Relaxed structures: Ca2NbN3

The amount of C in Ca2NbN3 was varied, by putting it in place of one N atom (5-fold site) in cells of 36, 24 and 12 atoms. In each cell the atoms and the lattice relaxed.

Ca2NbN3 (Cmc21), relaxed in r2SCANh:
{"group": "Cmc2_1", "cell": {"a": 11.334, "b": 6.715, "c": 5.077}, "sites": [["Ca", "8b", 0.1645, 0.1638, 0.4602], ["N", "4a", 0, 0.3734, 0.3777], ["N", "8b", 0.1423, 0.1914, 0.9392], ["Nb", "4a", 0, 0.3402, 0.994]]}

C substituting for N (5-fold site) in Ca2NbN3 (Cmc21), 5.56% C, spin-polarized, relaxed in HSE06:
36
Lattice="5.6503 3.3193 5.1452 -5.6956 3.3745 5.1594 0.0266 -6.7035 5.1588" pbc="T T T"
N -1.647 1.29 2.253
C 1.581 1.252 2.272
N 0.001 -4.18 4.478
N -0.052 2.526 4.522
N -1.601 -1.278 4.825
N 4.053 2.042 4.832
N -4.075 2.085 4.831
N 1.621 -1.317 4.852
Ca -1.891 1.099 4.987
Ca 1.824 1.081 4.964
Nb 0 -2.285 5.134
N -0.015 -2.493 7.079
N -0.011 4.186 7.079
N 4.061 -2.095 7.405
N -4.063 -2.041 7.421
N -1.613 1.271 7.415
N 1.594 1.277 7.421
Ca -1.851 -1.094 7.546
Ca 1.864 -1.12 7.537
Ca 3.804 2.213 7.531
Ca -3.792 2.196 7.567
Nb -0.075 -4.383 7.735
Nb -0.012 2.276 7.709
N -0.019 2.511 9.65
N -1.591 -1.271 9.988
N 1.621 -1.297 9.987
Ca 3.805 -2.275 10.09
Ca -3.805 -2.219 10.07
Ca -1.874 1.105 10.13
Ca 1.843 1.092 10.108
Nb 0.004 -2.277 10.294
Nb -0.034 4.419 10.28
N -0.035 4.179 12.22
Ca -1.811 -1.111 12.696
Ca 1.849 -1.112 12.69
Nb -0.029 2.276 12.851

C substituting for N (5-fold site) in Ca2NbN3 (Cmc21), 5.56% C, spin-polarized, relaxed in PBEsol:
36
Lattice="5.6468 3.3332 5.0036 -5.6853 3.3817 5.0145 0.0238 -6.7265 5.0166" pbc="T T T"
N 0.006 -2.494 1.903
N -1.655 1.282 2.202
C 1.587 1.256 2.216
N -0.003 -4.222 4.397
N -0.039 2.501 4.448
N -1.612 -1.278 4.705
N 1.632 -1.313 4.721
N -4.054 2.098 4.707
N 4.035 2.058 4.707
Ca -1.89 1.09 4.826
Ca 1.833 1.072 4.818
Nb 0.002 -2.297 4.975
N -0.006 -2.474 6.929
N -0.008 4.23 6.931
N -4.045 -2.057 7.218
N 4.045 -2.106 7.207
N -1.621 1.265 7.218
N 1.608 1.273 7.226
Ca -1.854 -1.095 7.314
Ca 1.87 -1.117 7.312
Ca -3.783 2.215 7.327
Ca 3.798 2.231 7.304
Nb -0.064 -4.401 7.502
Nb -0.01 2.286 7.471
N -0.016 2.491 9.425
N -1.601 -1.275 9.72
N 1.633 -1.293 9.723
Ca 3.797 -2.291 9.791
Ca -3.798 -2.236 9.772
Ca -1.875 1.097 9.822
Ca 1.848 1.089 9.808
Nb 0.006 -2.29 9.991
Nb -0.03 4.43 9.97
Ca -1.822 -1.106 12.321
Ca 1.856 -1.106 12.317
Nb -0.025 2.287 12.47

C substituting for N (5-fold site) in Ca2NbN3 (Cmc21), 5.56% C, spin-polarized, relaxed in r2SCAN:
36
Lattice="5.6671 3.3353 5.1124 -5.7089 3.3866 5.1253 0.0247 -6.7323 5.1257" pbc="T T T"
N 0.008 -2.513 1.919
N -1.657 1.288 2.243
C 1.593 1.255 2.259
N 0 -4.209 4.465
N -0.046 2.523 4.513
N -1.613 -1.28 4.8
N 1.632 -1.317 4.821
N -4.077 2.098 4.803
N 4.056 2.058 4.804
Ca -1.898 1.099 4.946
Ca 1.835 1.081 4.931
Nb 0.001 -2.295 5.096
N -0.011 -2.494 7.051
N -0.009 4.216 7.052
N -4.067 -2.056 7.373
N 4.064 -2.107 7.359
N -1.624 1.271 7.371
N 1.607 1.277 7.378
Ca -1.859 -1.098 7.487
Ca 1.873 -1.122 7.482
Ca -3.8 2.21 7.506
Ca 3.811 2.228 7.475
Nb -0.072 -4.406 7.68
Nb -0.011 2.285 7.652
N -0.018 2.511 9.605
N -1.603 -1.274 9.925
N 1.633 -1.297 9.927
Ca 3.813 -2.287 10.017
Ca -3.812 -2.234 9.995
Ca 1.852 1.094 10.035
Ca -1.882 1.105 10.053
Nb 0.005 -2.287 10.222
Nb -0.032 4.438 10.206
Ca -1.823 -1.112 12.605
Ca 1.859 -1.113 12.599
Nb -0.027 2.286 12.759

C substituting for N (5-fold site) in Ca2NbN3 (Cmc21), 5.56% C, spin-polarized, relaxed in r2SCANh:
36
Lattice="5.6582 3.3283 5.1151 -5.7016 3.3817 5.1283 0.0258 -6.72 5.1283" pbc="T T T"
N -1.651 1.289 2.244
C 1.589 1.253 2.259
N 0.001 -4.197 4.462
N -0.048 2.523 4.511
N -1.607 -1.279 4.802
N 1.627 -1.317 4.825
N -4.075 2.093 4.805
N 4.053 2.051 4.807
Ca 1.831 1.08 4.934
Ca -1.895 1.098 4.95
Nb 0.001 -2.291 5.101
N 5.666 0.815 7.03
N -0.012 -2.495 7.051
N -0.01 4.204 7.051
N 4.062 -2.101 7.363
N -4.064 -2.049 7.377
N -1.619 1.271 7.375
N 1.6 1.277 7.382
Ca -1.856 -1.095 7.492
Ca 1.869 -1.12 7.487
Ca -3.795 2.206 7.512
Ca 3.806 2.223 7.48
Nb -0.073 -4.398 7.686
Nb -0.012 2.281 7.659
N -0.019 2.511 9.606
N -1.596 -1.273 9.931
N 1.628 -1.298 9.933
Ca 3.808 -2.283 10.024
Ca -3.807 -2.228 10.001
Ca 1.848 1.092 10.041
Ca -1.879 1.104 10.06
Nb 0.005 -2.283 10.229
Nb -0.033 4.431 10.214
Ca -1.818 -1.11 12.613
Ca 1.856 -1.112 12.607
Nb -0.028 2.281 12.768

C substituting for N (5-fold site) in Ca2NbN3 (Cmc21), 8.33% C, spin-polarized, relaxed in HSE06:
24
Lattice="0.0498 -6.7014 0.0063 -5.6958 3.3974 -5.1683 5.6655 3.3135 -5.1905" pbc="T T T"
N -0.028 4.217 -8.429
N -1.636 1.311 -8.093
C 1.595 1.261 -8.074
Ca -1.823 -1.076 -7.956
Ca 1.933 -1.176 -7.933
Nb -0.089 2.332 -7.761
N -0.043 2.532 -5.814
N -1.563 -1.255 -5.513
N 1.66 -1.312 -5.486
N 4.075 2.041 -5.504
N -4.071 2.103 -5.499
Ca 3.852 -2.273 -5.388
Ca -3.784 -2.196 -5.415
Ca 1.839 1.087 -5.369
Ca -1.886 1.112 -5.335
Nb 0.03 -2.269 -5.193
N 0.036 -2.509 -3.253
N -1.605 1.27 -2.907
N 1.607 1.286 -2.901
Ca -1.78 -1.111 -2.766
Ca 1.874 -1.112 -2.784
Nb 0.043 -4.415 -2.618
N 0.025 -4.166 -0.687
Nb 0.014 -2.274 -0.016

C substituting for N (5-fold site) in Ca2NbN3 (Cmc21), 8.33% C, spin-polarized, relaxed in PBEsol:
24
Lattice="0.0439 -6.7226 0.0076 -5.6872 3.4042 -5.0288 5.6587 3.33 -5.0459" pbc="T T T"
N -0.025 4.26 -8.153
N -1.648 1.303 -7.858
Ca -1.83 -1.073 -7.758
C 1.598 1.267 -7.845
Ca 1.928 -1.162 -7.742
Nb -0.079 2.337 -7.567
N -0.033 2.509 -5.606
Ca 3.837 -2.285 -5.262
Ca -3.782 -2.212 -5.283
N -1.58 -1.256 -5.35
N 1.666 -1.303 -5.327
N -4.051 2.116 -5.337
N 4.054 2.059 -5.34
Ca -1.889 1.104 -5.214
Ca 1.845 1.083 -5.23
Nb 0.027 -2.278 -5.071
N 0.034 -2.485 -3.118
N -1.614 1.269 -2.821
N 1.618 1.285 -2.815
Ca -1.794 -1.105 -2.715
Ca 1.876 -1.106 -2.725
Nb 0.037 -4.423 -2.57
N 0.018 -4.207 -0.626
Nb 0.013 -2.285 -0.033

C substituting for N (5-fold site) in Ca2NbN3 (Cmc21), 8.33% C, spin-polarized, relaxed in r2SCAN:
24
Lattice="0.0463 -6.729 0.0068 -5.709 3.4086 -5.1375 5.6806 3.3307 -5.1576" pbc="T T T"
N -0.025 4.246 -8.36
N -1.648 1.308 -8.039
C 1.605 1.265 -8.024
Ca 1.936 -1.172 -7.894
Ca -1.834 -1.078 -7.915
Nb -0.085 2.338 -7.719
N -0.039 2.53 -5.76
N -1.577 -1.257 -5.476
N -4.073 2.115 -5.462
N 4.076 2.057 -5.465
Ca 3.856 -2.283 -5.363
Ca -3.793 -2.21 -5.39
N 1.669 -1.31 -5.449
Ca -1.894 1.112 -5.312
Ca 1.849 1.089 -5.337
Nb 0.028 -2.278 -5.167
N 0.035 -2.506 -3.215
N -1.616 1.272 -2.887
N 1.619 1.287 -2.881
Ca -1.793 -1.111 -2.759
Ca 1.882 -1.113 -2.774
Nb 0.039 -4.432 -2.609
N 0.022 -4.195 -0.667
Nb 0.013 -2.283 -0.022

C substituting for N (5-fold site) in Ca2NbN3 (Cmc21), 8.33% C, spin-polarized, relaxed in r2SCANh:
24
Lattice="0.0477 -6.7171 0.0066 -5.7015 3.4037 -5.1407 5.672 3.3234 -5.1613" pbc="T T T"
N -0.026 4.233 -8.37
N -1.642 1.31 -8.044
C 1.601 1.263 -8.029
Ca 1.934 -1.172 -7.898
Ca -1.829 -1.076 -7.92
Nb -0.087 2.334 -7.722
N -0.04 2.53 -5.769
N -1.57 -1.256 -5.48
N 1.664 -1.311 -5.453
N -4.071 2.11 -5.465
N 4.074 2.05 -5.469
Ca 3.852 -2.279 -5.365
Ca -3.787 -2.205 -5.394
Ca -1.891 1.111 -5.314
Ca 1.845 1.087 -5.34
Nb 0.029 -2.274 -5.169
N 0.035 -2.507 -3.222
N -1.611 1.272 -2.889
N 1.613 1.287 -2.883
Ca -1.787 -1.109 -2.759
Ca 1.879 -1.112 -2.775
Nb 0.04 -4.425 -2.609
N 0.023 -4.182 -0.672
Nb 0.013 -2.279 -0.02

C substituting for N (5-fold site) in Ca2NbN3 (Cmc21), 16.7% C, spin-polarized, relaxed in HSE06:
12
Lattice="0.0202 0.0098 -5.2527 -5.6486 -3.2681 0.0294 -5.7495 3.4377 0.0165" pbc="T T T"
N -5.7 0.948 -3.297
N -7.29 -1.976 -2.935
C -4.064 -2.009 -2.911
Ca -3.811 2.243 -2.774
Ca -7.499 2.348 -2.778
Nb -5.756 -0.931 -2.604
N -5.732 -0.711 -0.667
N -4.082 2.109 -0.315
N -7.302 2.192 -0.324
Ca -3.816 -2.183 -0.216
Ca -1.9 1.122 -0.162
Nb -5.715 1.169 0.008

C substituting for N (5-fold site) in Ca2NbN3 (Cmc21), 16.7% C, spin-polarized, relaxed in PBEsol:
12
Lattice="0.0146 0.0133 -5.0976 -5.6525 -3.2883 0.0245 -5.7409 3.4371 0.0076" pbc="T T T"
N -5.698 0.974 -3.163
N -7.308 -1.999 -2.843
C -4.058 -2.016 -2.822
Ca -3.808 2.258 -2.726
Ca -7.508 2.355 -2.734
Nb -5.747 -0.946 -2.557
N -5.722 -0.759 -0.608
N -4.065 2.12 -0.296
N -7.315 2.184 -0.307
Ca -3.814 -2.209 -0.22
Ca -1.904 1.11 -0.192
Nb -5.709 1.157 -0.016

C substituting for N (5-fold site) in Ca2NbN3 (Cmc21), 16.7% C, spin-polarized, relaxed in r2SCAN:
12
Lattice="0.0184 0.011 -5.2211 -5.6663 -3.2883 0.0278 -5.7586 3.4435 0.0135" pbc="T T T"
N -5.712 0.956 -3.264
N -7.318 -1.997 -2.916
C -4.069 -2.024 -2.894
Ca -3.818 2.254 -2.769
Ca -7.523 2.353 -2.775
Nb -5.768 -0.945 -2.597
N -5.742 -0.735 -0.648
N -4.082 2.119 -0.31
N -7.328 2.194 -0.321
Ca -3.823 -2.201 -0.219
Ca -1.905 1.12 -0.173
Nb -5.726 1.166 0.002

C substituting for N (5-fold site) in Ca2NbN3 (Cmc21), 16.7% C, spin-polarized, relaxed in r2SCANh:
12
Lattice="0.0188 0.0105 -5.2262 -5.6562 -3.2792 0.0281 -5.7522 3.4407 0.0144" pbc="T T T"
N -5.705 0.952 -3.271
N -7.303 -1.987 -2.919
C -4.065 -2.018 -2.897
Ca -3.813 2.25 -2.769
Ca -7.51 2.353 -2.774
Nb -5.761 -0.94 -2.596
N -5.735 -0.725 -0.654
N -4.081 2.115 -0.31
N -7.313 2.193 -0.321
Ca -3.818 -2.194 -0.218
Ca -1.903 1.12 -0.17
Nb -5.719 1.168 0.004
